Relaxed point defects in Ba3Sc2Zn2As2O5 (I4/mmm)

Each is one defect in a periodic cell, named by the atoms that it adds and removes. Nearby atoms may have rearranged, and its site needn't be the most stable one. Unless it was free, the lattice is the bulk crystal's, which may come from another functional.

As in place of one Ba atom (As19Ba26O45Sc18Zn18, charge +1), relaxed in r2SCAN:
126
Lattice="12.5574 0 0 0 12.5574 0 6.2787 6.2787 14.2506" pbc="T T T"
Ba 2.083 2.082 0.012
Ba 10.476 2.082 0.011
Ba 2.082 10.478 0.016
Ba 10.477 10.477 0.014
Ba 6.28 2.059 0.075
Ba 2.059 6.276 0.077
Ba 10.501 6.276 0.075
Ba 6.28 10.5 0.078
Ba 6.28 6.279 0.205
Sc 4.182 4.181 1.984
Sc 8.379 4.18 1.983
Sc 12.559 4.177 1.978
Sc 4.182 8.378 1.983
Sc 8.378 8.378 1.982
Sc 12.559 8.381 1.977
Sc 4.178 12.558 1.979
Sc 8.382 12.558 1.978
Sc 12.559 12.558 1.973
O 4.191 2.094 2.225
O 8.373 2.094 2.224
O 12.56 2.093 2.222
O 2.095 4.188 2.225
O 6.281 4.191 2.237
O 10.467 4.188 2.225
O 4.194 6.28 2.238
O 8.37 6.28 2.236
O 12.56 6.28 2.213
O 2.095 8.371 2.224
O 6.28 8.368 2.239
O 10.466 8.369 2.221
O 4.192 10.466 2.226
O 8.371 10.465 2.224
O 12.56 10.467 2.223
O 2.093 12.558 2.224
O 6.281 12.558 2.212
O 10.468 12.558 2.223
Ba 2.093 2.091 3.973
Ba 6.281 2.093 3.978
Ba 10.466 2.093 3.974
Ba 2.094 6.281 3.977
Ba 6.282 6.281 4.007
Ba 10.465 6.28 3.978
Ba 2.094 10.464 3.973
Ba 6.28 10.464 3.98
Ba 10.465 10.463 3.973
As 4.19 4.189 5.627
As 8.369 4.192 5.633
As 12.56 4.175 5.644
As 4.192 8.368 5.632
As 8.37 8.369 5.635
As 12.56 8.378 5.646
As 4.177 12.558 5.644
As 8.379 12.56 5.645
As 12.554 12.553 5.628
Zn 6.277 4.174 7.119
Zn 10.463 4.164 7.121
Zn 14.655 4.163 7.12
Zn 4.175 6.276 7.118
Zn 8.374 6.28 7.123
Zn 12.55 6.276 7.112
Zn 6.28 8.373 7.123
Zn 10.467 8.393 7.124
Zn 14.66 8.392 7.125
Zn 4.165 10.462 7.121
Zn 8.396 10.466 7.122
Zn 6.276 12.549 7.112
Zn 4.164 14.654 7.12
Zn 8.393 14.659 7.125
Zn 12.559 10.499 7.165
Zn 10.5 12.557 7.164
Zn 14.604 12.556 7.163
Zn 12.558 14.603 7.163
As 6.274 6.274 8.603
As 10.464 6.278 8.601
As 14.644 6.277 8.599
As 6.279 10.463 8.601
As 10.47 10.469 8.608
As 14.646 10.468 8.607
As 6.277 14.643 8.599
As 10.47 14.643 8.607
As 14.645 14.644 8.606
Ba 12.559 8.406 10.21
Ba 8.404 12.559 10.208
Ba 16.706 12.556 10.208
Ba 12.556 16.707 10.208
Ba 8.371 8.368 10.262
Ba 16.74 8.372 10.262
Ba 8.372 16.739 10.258
Ba 16.742 16.739 10.261
As 12.558 12.557 11.067
O 12.557 10.744 11.863
O 10.756 12.557 11.86
O 14.36 12.558 11.868
O 12.557 14.359 11.857
O 8.39 6.275 11.991
O 12.557 6.278 11.955
O 16.723 6.277 11.992
O 6.277 8.39 11.992
O 10.526 8.407 12.01
O 14.585 8.407 12.011
O 8.409 10.53 12.009
O 16.705 10.529 12.008
O 6.277 12.556 11.953
O 8.409 14.583 12.011
O 16.706 14.584 12.012
O 6.278 16.721 11.992
O 10.527 16.705 12.009
O 14.583 16.705 12.009
Sc 6.278 6.277 12.245
Sc 6.278 14.619 12.25
Sc 10.494 6.278 12.251
Sc 14.621 6.278 12.251
Sc 10.442 10.438 12.254
Sc 14.672 10.439 12.252
Sc 6.278 10.493 12.25
Sc 10.439 14.675 12.253
Sc 14.676 14.675 12.254
O 6.279 6.279 14.23
O 10.478 6.278 14.235
O 14.638 6.278 14.234
O 6.279 10.477 14.234
O 10.497 10.496 14.231
O 14.618 10.496 14.23
O 6.28 14.636 14.233
O 10.497 14.62 14.229
O 14.618 14.62 14.23

As in place of one Ba atom (As19Ba26O45Sc18Zn18, charge -1), loosely relaxed in r2SCAN:
126
Lattice="12.5574 0 0 0 12.5574 0 6.2787 6.2787 14.2506" pbc="T T T"
O 4.138 4.028 0.02
O 8.432 4.115 -0.001
O 0.007 4.179 0
Ba 2.106 6.279 0.021
O 8.436 8.44 0.001
O 4.136 8.529 0.021
O 4.199 12.552 0
Sc 4.205 4.171 1.974
Sc 8.386 4.179 1.963
Sc 12.574 4.187 1.982
Sc 4.203 8.387 1.976
Sc 8.386 8.378 1.964
Sc 12.573 8.371 1.98
Sc 4.206 12.557 1.982
Sc 8.381 12.557 1.974
Sc 12.567 12.559 1.976
O 4.206 6.28 2.213
O 8.399 6.279 2.25
O 2.107 12.558 2.243
O 4.207 2.08 2.3
O 8.391 2.088 2.276
O 12.574 2.094 2.253
O 2.11 4.182 2.267
O 6.299 4.172 2.259
O 10.482 4.185 2.266
O 12.576 6.279 2.273
O 2.108 8.376 2.267
O 6.298 8.386 2.255
O 10.482 8.372 2.267
O 4.205 10.477 2.303
O 8.391 10.469 2.276
O 12.574 10.465 2.251
O 6.296 12.557 2.279
O 10.475 12.559 2.261
Ba 10.48 2.101 3.944
Ba 6.308 6.28 3.923
Ba 10.483 6.279 3.937
Ba 10.483 10.46 3.942
Ba 2.121 2.089 3.954
Ba 6.297 2.091 3.968
Ba 2.138 6.281 3.95
Ba 2.119 10.47 3.955
Ba 6.295 10.468 3.966
As 4.238 4.2 5.638
As 12.617 4.186 5.602
As 4.236 8.368 5.647
As 12.615 8.366 5.613
As 12.596 12.559 5.574
As 8.42 4.168 5.696
As 8.423 8.394 5.688
As 8.383 12.548 5.663
As 4.187 12.565 5.66
Zn 10.541 12.549 6.949
Zn 10.563 4.25 7.011
Zn 10.56 8.306 7.016
Zn 6.288 4.188 7.149
Zn 14.696 4.173 7.132
Zn 4.183 6.281 7.124
Zn 12.616 6.274 7.097
Zn 6.29 8.377 7.149
Zn 14.697 8.38 7.142
Zn 4.145 10.469 7.13
Zn 8.318 10.496 7.146
Zn 12.589 10.483 7.126
Zn 6.235 12.556 7.149
Zn 8.318 14.604 7.14
Zn 12.591 14.64 7.115
Zn 4.147 14.663 7.129
Zn 8.365 6.285 7.151
Zn 14.613 12.557 7.192
As 6.274 6.281 8.617
As 10.488 6.277 8.582
As 14.643 6.273 8.608
As 6.248 10.472 8.628
As 10.434 10.465 8.61
As 14.621 10.462 8.616
As 6.248 14.647 8.621
As 10.437 14.637 8.604
As 14.619 14.649 8.616
As 11.636 12.558 9.394
Ba 8.367 8.365 10.3
Ba 12.562 8.42 10.317
Ba 16.731 8.375 10.292
Ba 8.385 12.558 10.344
Ba 16.661 12.555 10.31
Ba 8.369 16.744 10.299
Ba 12.558 16.691 10.317
Ba 16.731 16.733 10.294
O 8.367 6.276 12
O 12.56 6.277 11.981
O 16.745 6.276 11.994
O 6.276 8.365 11.996
O 10.449 8.354 11.957
O 14.657 8.36 11.974
O 8.361 10.446 11.966
O 16.747 10.447 11.977
O 6.258 12.554 12
O 8.361 14.665 11.968
O 16.748 14.662 11.976
O 6.277 16.745 11.997
O 14.657 16.748 11.974
O 10.449 16.753 11.954
O 12.547 10.388 12.203
O 14.736 12.555 12.223
O 12.549 14.723 12.207
Sc 6.275 6.276 12.269
Sc 10.472 6.275 12.264
Sc 14.648 6.276 12.26
Sc 6.275 10.466 12.263
Sc 10.488 10.504 12.292
Sc 14.613 10.495 12.257
Sc 6.276 14.644 12.261
Sc 10.488 14.609 12.293
Sc 14.616 14.615 12.26
O 10.327 12.555 12.442
Ba 12.559 12.556 14.088
O 14.666 6.277 14.246
O 18.829 6.278 14.248
Ba 8.383 8.372 14.231
Ba 12.564 8.389 14.226
Ba 16.742 8.381 14.22
Ba 16.73 12.555 14.219
O 6.286 14.656 14.249
Ba 8.38 16.743 14.236
Ba 12.565 16.723 14.23
Ba 16.742 16.732 14.224

As in place of one Ba atom (As19Ba26O45Sc18Zn18, charge -3), loosely relaxed in r2SCAN:
126
Lattice="12.5574 0 0 0 12.5574 0 6.2787 6.2787 14.2506" pbc="T T T"
O 4.24 0.028 0.009
O 12.521 0.036 0.042
O 4.114 4.091 0.007
O 8.446 4.11 0.003
O 12.528 8.318 0.009
O 8.467 8.442 0.008
Sc 4.192 4.176 1.973
Sc 8.38 4.178 1.971
Sc 12.568 4.173 1.977
Sc 12.561 8.34 1.988
Sc 4.195 8.363 1.955
Sc 8.382 8.366 1.973
Sc 8.384 12.548 1.977
Sc 12.569 12.547 2.027
Sc 4.217 12.554 1.989
O 6.289 4.163 2.225
O 4.183 6.27 2.221
O 8.396 6.27 2.224
O 6.288 8.376 2.219
O 12.571 10.437 2.22
O 2.121 12.544 2.219
O 4.208 2.082 2.282
O 8.393 2.079 2.264
O 12.572 2.088 2.274
O 2.097 4.167 2.282
O 10.479 4.166 2.265
O 12.564 6.251 2.299
O 2.098 8.348 2.254
O 10.476 8.351 2.281
O 4.211 10.46 2.256
O 8.391 10.461 2.281
O 10.471 12.543 2.273
O 6.306 12.551 2.299
Ba 6.282 6.277 3.913
Ba 2.134 10.422 3.947
Ba 2.125 2.077 3.969
Ba 6.31 2.087 3.974
Ba 10.477 2.079 3.999
Ba 2.098 6.253 3.974
Ba 10.469 6.25 3.973
Ba 10.482 10.434 3.973
Ba 6.306 10.459 3.974
As 12.657 12.467 5.48
As 4.203 4.202 5.602
As 8.345 4.205 5.611
As 8.35 8.348 5.604
As 12.567 8.305 5.632
As 4.196 8.36 5.637
As 4.252 12.55 5.627
As 12.538 4.079 5.746
As 8.485 12.573 5.749
Zn 14.698 4.15 7.132
Zn 6.28 4.173 7.119
Zn 10.435 4.235 7.142
Zn 4.173 6.27 7.11
Zn 8.374 6.273 7.122
Zn 10.444 8.28 7.135
Zn 6.281 8.376 7.115
Zn 14.655 8.377 7.133
Zn 8.414 10.413 7.133
Zn 12.578 10.422 7.11
Zn 4.177 10.464 7.127
Zn 10.667 12.356 7.102
Zn 14.702 12.546 7.111
Zn 12.766 14.465 7.109
Zn 4.281 14.669 7.138
Zn 8.33 14.666 7.139
Zn 12.551 6.24 7.151
Zn 6.311 12.562 7.151
As 6.258 6.293 8.585
As 10.454 6.283 8.625
As 14.646 6.27 8.606
As 10.47 10.27 8.553
As 6.286 10.464 8.601
As 14.634 10.481 8.589
As 14.853 14.649 8.554
As 6.279 14.657 8.624
As 10.036 15.08 8.815
As 11.706 13.415 9.038
Ba 8.475 12.571 10.248
Ba 12.542 16.634 10.249
Ba 8.374 8.371 10.292
Ba 12.559 8.413 10.293
Ba 16.733 8.381 10.283
Ba 16.701 12.554 10.293
Ba 16.744 16.739 10.295
Ba 8.249 16.865 10.395
O 12.561 6.269 11.971
O 16.737 6.294 12.006
O 6.261 8.375 12.006
O 10.46 8.365 11.969
O 14.658 8.362 11.974
O 8.367 10.446 11.961
O 16.75 10.454 11.976
O 6.286 12.552 11.971
O 8.338 14.677 12.039
O 16.746 14.652 11.968
O 14.666 16.745 11.962
O 10.436 16.775 12.039
O 8.354 6.324 12.102
O 6.231 16.759 12.102
Sc 14.638 6.268 12.249
O 12.556 10.382 12.226
Sc 6.288 10.475 12.249
O 14.73 12.556 12.225
Sc 10.477 14.636 12.236
Sc 6.248 6.308 12.326
Sc 10.489 6.28 12.27
Sc 10.493 10.493 12.263
Sc 14.616 10.496 12.258
O 10.352 12.557 12.268
Sc 6.274 14.625 12.27
Sc 14.62 14.62 12.264
O 12.556 14.76 12.272
Ba 12.545 12.568 14.05
Ba 8.39 8.362 14.237
Ba 12.566 8.402 14.229
Ba 16.729 8.384 14.245
O 6.288 10.461 14.244
Ba 16.712 12.548 14.229
Ba 8.402 12.563 14.213
O 10.395 14.719 14.247
Ba 8.384 16.731 14.248
Ba 12.551 16.713 14.212
Ba 16.751 16.725 14.237
O 14.653 18.826 14.244

As in place of one Ba atom (As19Ba26O45Sc18Zn18, charge -2, atomic moments summing to 0.6 μB), loosely relaxed in r2SCAN:
126
Lattice="12.5574 0 0 0 12.5574 0 6.2787 6.2787 14.2506" pbc="T T T"
O 4.237 0.036 0.009
O 12.525 0.033 0.033
O 4.11 4.099 0.009
O 8.448 4.109 0.009
O 12.52 8.32 0.009
O 4.118 8.438 -0.001
O 8.459 8.446 0.01
Sc 4.194 4.178 1.974
Sc 8.38 4.179 1.974
Sc 12.568 4.176 1.977
Sc 12.56 8.34 1.986
Sc 4.2 8.359 1.958
Sc 8.381 8.365 1.974
Sc 8.383 12.548 1.977
Sc 12.572 12.545 2.017
Sc 4.219 12.556 1.987
O 6.289 4.162 2.236
O 4.186 6.269 2.232
O 8.397 6.27 2.236
O 6.29 8.374 2.232
O 12.575 10.436 2.217
O 2.124 12.543 2.217
O 4.21 2.084 2.283
O 8.392 2.08 2.267
O 12.574 2.088 2.268
O 2.098 4.168 2.283
O 10.479 4.168 2.267
O 12.564 6.253 2.305
O 2.1 8.345 2.251
O 10.475 8.349 2.283
O 4.215 10.459 2.251
O 8.391 10.461 2.282
O 10.472 12.542 2.267
O 6.306 12.552 2.306
Ba 2.129 2.074 3.947
Ba 6.288 6.271 3.911
Ba 2.143 10.417 3.925
Ba 10.485 10.43 3.947
Ba 6.31 2.092 3.966
Ba 10.478 2.08 3.963
Ba 2.104 6.252 3.962
Ba 10.467 6.251 3.965
Ba 6.308 10.455 3.963
As 12.676 12.443 5.43
As 4.199 4.188 5.629
As 8.367 4.194 5.641
As 12.572 8.298 5.636
As 4.207 8.354 5.637
As 8.372 8.36 5.632
As 4.261 12.546 5.634
As 12.537 4.081 5.733
As 8.482 12.579 5.738
Zn 10.679 12.375 6.993
Zn 12.733 14.444 6.992
Zn 6.286 4.181 7.126
Zn 14.682 4.156 7.148
Zn 4.175 6.272 7.116
Zn 8.372 6.276 7.127
Zn 10.467 8.307 7.128
Zn 6.288 8.376 7.12
Zn 14.668 8.375 7.133
Zn 12.591 10.409 7.081
Zn 4.177 10.45 7.129
Zn 14.708 12.525 7.08
Zn 4.245 14.654 7.124
Zn 10.453 4.195 7.154
Zn 12.554 6.24 7.164
Zn 8.398 10.431 7.152
Zn 6.317 12.559 7.164
Zn 8.362 14.667 7.153
As 6.26 6.292 8.591
As 10.454 6.281 8.627
As 14.644 6.278 8.611
As 10.487 10.369 8.57
As 6.275 10.469 8.611
As 14.625 10.488 8.58
As 14.741 14.627 8.569
As 6.272 14.659 8.626
As 10.124 14.989 8.883
As 11.813 13.302 9.014
Ba 8.368 8.375 10.302
Ba 12.559 8.422 10.309
Ba 16.73 8.382 10.293
Ba 8.422 12.564 10.301
Ba 16.688 12.552 10.308
Ba 12.548 16.693 10.304
Ba 16.737 16.745 10.302
Ba 8.261 16.851 10.399
O 12.558 6.281 11.975
O 16.735 6.296 12.005
O 6.258 8.377 12.005
O 10.453 8.374 11.961
O 14.656 8.367 11.974
O 8.359 10.448 11.964
O 16.745 10.455 11.975
O 6.274 12.554 11.974
O 8.327 14.682 12.04
O 16.738 14.657 11.96
O 10.429 16.785 12.041
O 14.665 16.753 11.965
O 8.351 6.324 12.084
O 6.23 16.76 12.084
O 12.552 10.381 12.239
O 14.73 12.559 12.238
Sc 10.468 14.645 12.244
Sc 6.247 6.308 12.316
Sc 10.48 6.293 12.275
Sc 14.641 6.279 12.256
Sc 6.276 10.472 12.256
Sc 10.488 10.497 12.27
Sc 14.616 10.497 12.27
O 10.344 12.564 12.253
Sc 6.262 14.633 12.275
Sc 14.616 14.624 12.271
O 12.548 14.767 12.254
Ba 12.542 12.572 14.035
Ba 8.384 8.367 14.235
Ba 12.565 8.405 14.233
Ba 16.731 8.383 14.243
O 6.283 10.463 14.247
Ba 16.71 12.549 14.232
Ba 8.4 12.567 14.225
Ba 8.382 16.732 14.247
Ba 12.548 16.714 14.224
Ba 16.748 16.73 14.236
O 14.651 18.831 14.247

Ba in place of one O atom (As18Ba28O44Sc18Zn18, charge +2), loosely relaxed in r2SCAN:
126
Lattice="12.5574 0 0 0 12.5574 0 6.2787 6.2787 14.2506" pbc="T T T"
Ba 6.278 2.093 0.003
Ba 6.279 6.291 0.011
O 12.556 8.371 0.012
Ba 6.279 10.452 0.011
O 12.559 4.439 0.144
O 12.559 12.312 0.141
Ba 12.555 2.098 1.279
Sc 4.177 4.183 1.945
Sc 8.38 4.182 1.946
Sc 4.172 8.373 1.95
Sc 4.177 12.563 1.944
Sc 8.38 12.561 1.945
Sc 8.386 8.372 1.951
Sc 12.557 8.373 2
O 4.206 2.094 2.167
O 8.352 2.093 2.167
O 6.278 4.191 2.19
Sc 12.557 4.661 2.208
O 4.152 6.253 2.22
O 8.407 6.252 2.221
O 2.116 8.375 2.225
O 6.279 8.373 2.229
O 10.442 8.373 2.226
O 4.154 10.494 2.222
O 8.407 10.493 2.223
Sc 12.557 12.086 2.201
O 6.279 12.556 2.19
O 1.963 4.041 2.266
O 10.594 4.04 2.264
O 1.962 12.706 2.269
O 10.595 12.704 2.266
O 12.558 6.478 2.635
O 12.556 10.271 2.632
Ba 6.278 2.096 3.96
Ba 6.278 6.286 3.961
Ba 6.279 10.464 3.961
Ba 2.198 6.356 4.118
Ba 10.359 6.353 4.12
Ba 2.197 10.399 4.115
Ba 10.359 10.393 4.119
Ba 2.21 2.102 4.169
Ba 10.345 2.095 4.167
As 12.557 4.208 5.603
As 12.559 12.537 5.603
As 4.223 4.22 5.667
As 8.337 4.216 5.664
As 4.224 8.384 5.71
As 8.331 8.377 5.71
As 12.556 8.378 5.734
As 4.221 12.548 5.667
As 8.338 12.542 5.66
Zn 6.283 4.193 7.141
Zn 10.458 4.191 7.109
Zn 14.655 4.193 7.109
Zn 12.553 6.273 7.129
Zn 12.556 10.478 7.141
Zn 10.459 12.538 7.109
Zn 14.656 12.535 7.111
Zn 6.283 12.555 7.138
Zn 12.556 14.649 7.069
Zn 4.225 14.658 7.12
Zn 8.336 14.658 7.118
Zn 4.209 6.288 7.16
Zn 8.337 6.283 7.155
Zn 6.277 8.375 7.176
Zn 10.454 8.374 7.184
Zn 14.66 8.37 7.181
Zn 4.209 10.479 7.16
Zn 8.335 10.476 7.156
As 10.446 14.643 8.541
As 14.67 14.64 8.541
As 6.278 6.28 8.646
As 10.439 6.252 8.615
As 14.67 6.25 8.618
As 6.272 10.467 8.645
As 10.436 10.488 8.62
As 14.67 10.473 8.624
As 6.281 14.651 8.607
Ba 8.352 8.368 10.226
Ba 12.556 8.369 10.187
Ba 16.771 8.369 10.231
Ba 8.343 12.562 10.243
Ba 12.558 12.597 10.169
Ba 16.771 12.562 10.245
Ba 8.342 16.734 10.241
Ba 12.558 16.697 10.169
Ba 16.772 16.734 10.243
O 12.557 6.228 11.889
O 10.514 8.369 11.938
O 14.598 8.369 11.944
O 12.557 10.51 11.889
O 12.557 14.648 11.928
O 8.379 6.295 12.025
O 16.736 6.296 12.027
O 8.378 10.444 12.026
O 16.735 10.443 12.028
O 6.277 12.553 12.02
O 10.451 12.573 11.955
O 14.66 12.573 11.957
O 8.375 14.648 12.03
O 16.739 14.648 12.03
O 6.277 16.743 12.023
O 10.451 16.722 11.954
O 14.662 16.722 11.958
Sc 10.525 6.2 12.155
Sc 14.591 6.201 12.157
Sc 10.524 10.539 12.156
Sc 14.59 10.538 12.158
Sc 10.495 14.648 12.212
Sc 14.621 14.648 12.214
Sc 6.279 14.648 12.273
Sc 6.279 6.251 12.386
O 6.277 8.369 12.399
Sc 6.279 10.49 12.388
Ba 8.856 8.369 13.853
Ba 16.26 8.368 13.862
Ba 8.449 12.606 14.133
Ba 16.666 12.605 14.133
Ba 8.45 16.692 14.129
Ba 16.666 16.693 14.13
O 10.507 6.254 14.185
O 14.608 6.254 14.186
O 10.506 10.487 14.186
O 14.607 10.486 14.187
O 14.619 14.65 14.212
O 10.497 14.65 14.21

Ba in place of one O atom (As18Ba28O44Sc18Zn18, charge +4), loosely relaxed in r2SCAN:
126
Lattice="12.5574 0 0 0 12.5574 0 6.2787 6.2787 14.2506" pbc="T T T"
O 12.557 8.372 0.006
O 12.558 4.544 0.159
O 12.556 12.199 0.159
Ba 12.562 2.094 1.18
Sc 4.191 4.185 1.934
Sc 8.367 4.185 1.934
Sc 4.179 8.372 1.94
Sc 8.38 8.371 1.94
Sc 4.192 12.56 1.934
Sc 8.368 12.558 1.934
Sc 12.558 8.373 1.991
O 4.2 2.093 2.18
O 8.361 2.093 2.176
O 6.28 4.186 2.185
Sc 12.559 4.706 2.174
O 4.148 6.246 2.216
O 8.413 6.245 2.218
O 2.122 8.373 2.213
O 6.279 8.372 2.233
O 10.436 8.372 2.214
O 4.148 10.5 2.217
O 8.412 10.498 2.217
Sc 12.557 12.04 2.174
O 6.28 12.559 2.186
O 1.927 4.009 2.286
O 10.635 4.005 2.285
O 1.925 12.737 2.289
O 10.631 12.735 2.286
O 12.559 6.499 2.665
O 12.559 10.248 2.665
Ba 6.281 2.095 3.934
Ba 6.279 6.283 3.939
Ba 6.278 10.464 3.94
Ba 2.247 2.096 4.146
Ba 10.308 2.094 4.146
Ba 2.21 6.355 4.096
Ba 10.351 6.352 4.096
Ba 2.21 10.391 4.096
Ba 10.35 10.393 4.095
As 12.558 4.182 5.582
As 12.555 12.554 5.581
As 4.222 4.207 5.668
As 8.337 4.204 5.662
As 4.225 8.377 5.706
As 8.336 8.376 5.706
As 12.56 8.377 5.707
As 8.336 12.55 5.664
As 4.221 12.553 5.666
Zn 10.46 4.182 7.11
Zn 14.652 4.185 7.113
Zn 12.555 6.282 7.123
Zn 12.555 10.467 7.132
Zn 10.457 12.545 7.11
Zn 14.652 12.547 7.111
Zn 12.552 14.643 7.071
Zn 4.216 14.659 7.138
Zn 8.332 14.656 7.136
Zn 6.283 4.194 7.151
Zn 4.208 6.284 7.167
Zn 8.341 6.28 7.166
Zn 6.281 8.377 7.176
Zn 10.462 8.374 7.173
Zn 14.659 8.377 7.171
Zn 4.208 10.479 7.167
Zn 8.339 10.475 7.167
Zn 6.28 12.558 7.152
As 10.452 6.255 8.608
As 14.655 6.26 8.609
As 10.451 10.482 8.614
As 14.658 10.484 8.617
As 10.451 14.643 8.554
As 14.656 14.643 8.555
As 6.276 14.656 8.621
As 6.275 6.293 8.652
As 6.275 10.456 8.653
Ba 8.374 8.368 10.218
Ba 12.557 8.37 10.192
Ba 16.735 8.37 10.223
Ba 12.556 12.597 10.182
Ba 12.558 16.7 10.182
Ba 8.335 12.559 10.261
Ba 16.777 12.559 10.261
Ba 8.335 16.74 10.26
Ba 16.776 16.741 10.262
O 12.557 6.227 11.893
O 10.527 8.37 11.928
O 14.583 8.37 11.931
O 12.557 10.514 11.893
O 10.444 12.571 11.949
O 14.667 12.571 11.949
O 12.557 14.649 11.925
O 10.445 16.727 11.948
O 8.362 6.329 12.01
O 16.752 6.329 12.012
O 8.362 10.413 12.01
O 16.753 10.413 12.012
O 6.277 12.551 12.016
O 8.375 14.65 12.027
O 16.738 14.649 12.028
O 6.277 16.748 12.017
O 14.667 16.727 11.951
Sc 10.525 6.199 12.152
Sc 14.591 6.2 12.152
Sc 10.524 10.542 12.151
Sc 14.591 10.542 12.152
Sc 10.493 14.65 12.202
Sc 14.621 14.649 12.203
Sc 6.278 14.649 12.269
Sc 6.279 6.239 12.426
Sc 6.279 10.503 12.425
O 6.28 8.371 12.808
Ba 8.899 8.37 13.866
Ba 16.214 8.37 13.863
Ba 8.46 12.629 14.127
Ba 16.656 12.629 14.128
Ba 8.46 16.671 14.127
Ba 16.656 16.669 14.128
O 10.512 6.252 14.18
O 14.603 6.252 14.181
Ba 12.557 8.372 14.212
O 10.512 10.491 14.18
O 14.604 10.491 14.181
Ba 12.557 12.575 14.235
O 14.609 14.649 14.203
O 10.505 14.65 14.202
Ba 12.558 16.725 14.236

Ba in place of one O atom (As18Ba28O44Sc18Zn18, charge +3, atomic moments summing to 0.5 μB), loosely relaxed in r2SCAN:
126
Lattice="12.5574 0 0 0 12.5574 0 6.2787 6.2787 14.2506" pbc="T T T"
O 12.557 8.371 0.024
O 12.557 4.485 0.158
O 12.557 12.262 0.156
Ba 12.556 2.096 1.161
Sc 4.187 4.187 1.934
Sc 8.371 4.187 1.935
Sc 4.182 8.372 1.946
Sc 8.375 8.372 1.946
Sc 4.188 12.558 1.934
Sc 8.37 12.557 1.934
Sc 12.558 8.372 2.008
O 4.2 2.094 2.161
O 8.36 2.093 2.161
O 6.279 4.188 2.198
Sc 12.559 4.642 2.218
O 4.154 6.255 2.221
O 8.406 6.254 2.222
O 2.119 8.372 2.228
O 6.279 8.372 2.234
O 10.439 8.371 2.228
O 4.155 10.491 2.221
O 8.405 10.49 2.221
Sc 12.558 12.103 2.215
O 6.279 12.556 2.197
O 1.981 4.057 2.259
O 10.579 4.056 2.26
O 1.981 12.687 2.262
O 10.577 12.686 2.26
O 12.559 6.469 2.63
O 12.558 10.277 2.626
Ba 6.277 2.095 3.934
Ba 6.278 6.281 3.947
Ba 6.278 10.465 3.945
Ba 2.21 2.098 4.141
Ba 10.35 2.095 4.14
Ba 2.206 6.359 4.107
Ba 10.353 6.357 4.107
Ba 2.206 10.39 4.102
Ba 10.353 10.387 4.103
As 12.561 4.211 5.604
As 12.56 12.543 5.596
As 4.217 4.203 5.661
As 8.343 4.198 5.659
As 4.22 8.38 5.71
As 8.339 8.374 5.712
As 12.559 8.377 5.723
As 8.34 12.549 5.656
As 4.219 12.551 5.659
Zn 6.283 4.185 7.136
Zn 10.464 4.189 7.113
Zn 14.657 4.192 7.115
Zn 12.558 6.277 7.133
Zn 12.558 10.482 7.13
Zn 10.461 12.547 7.107
Zn 14.655 12.549 7.109
Zn 6.282 12.556 7.137
Zn 12.558 14.649 7.066
Zn 4.217 14.656 7.126
Zn 8.346 14.653 7.126
Zn 4.203 6.28 7.166
Zn 8.347 6.27 7.165
Zn 6.28 8.374 7.178
Zn 10.458 8.374 7.186
Zn 14.661 8.377 7.183
Zn 4.204 10.483 7.168
Zn 8.34 10.481 7.165
As 6.275 6.28 8.642
As 10.447 6.255 8.623
As 14.666 6.258 8.628
As 6.274 10.46 8.646
As 10.444 10.485 8.622
As 14.663 10.484 8.626
As 6.281 14.647 8.609
As 10.452 14.647 8.554
As 14.664 14.649 8.555
Ba 8.369 8.369 10.226
Ba 12.555 8.369 10.19
Ba 16.745 8.372 10.226
Ba 12.556 12.603 10.181
Ba 12.556 16.694 10.179
Ba 8.333 12.56 10.263
Ba 16.779 12.561 10.262
Ba 8.333 16.739 10.261
Ba 16.779 16.739 10.261
O 12.556 6.226 11.89
O 10.526 8.369 11.932
O 14.582 8.369 11.933
O 12.555 10.514 11.891
O 10.449 12.574 11.947
O 14.66 12.574 11.948
O 12.556 14.649 11.941
O 10.45 16.722 11.946
O 14.661 16.723 11.948
O 8.369 6.312 12.017
O 16.742 6.314 12.016
O 8.369 10.429 12.017
O 16.742 10.429 12.017
O 6.276 12.556 12.025
O 8.371 14.649 12.027
O 16.74 14.65 12.027
O 6.276 16.742 12.024
Sc 10.522 6.196 12.149
Sc 14.59 6.196 12.15
Sc 10.521 10.543 12.15
Sc 14.59 10.544 12.151
Sc 10.486 14.649 12.216
Sc 14.627 14.649 12.217
Sc 6.277 14.649 12.286
Sc 6.277 6.241 12.409
Sc 6.277 10.501 12.411
O 6.277 8.37 12.565
Ba 8.911 8.37 13.86
Ba 16.199 8.37 13.858
O 10.518 6.248 14.177
O 14.596 6.247 14.178
Ba 12.557 8.371 14.229
O 10.518 10.494 14.178
O 14.596 10.494 14.179
Ba 8.446 12.608 14.156
Ba 12.557 12.572 14.242
Ba 16.668 12.609 14.156
O 10.495 14.649 14.212
O 14.618 14.648 14.212
Ba 8.446 16.69 14.154
Ba 12.557 16.727 14.241
Ba 16.669 16.691 14.155
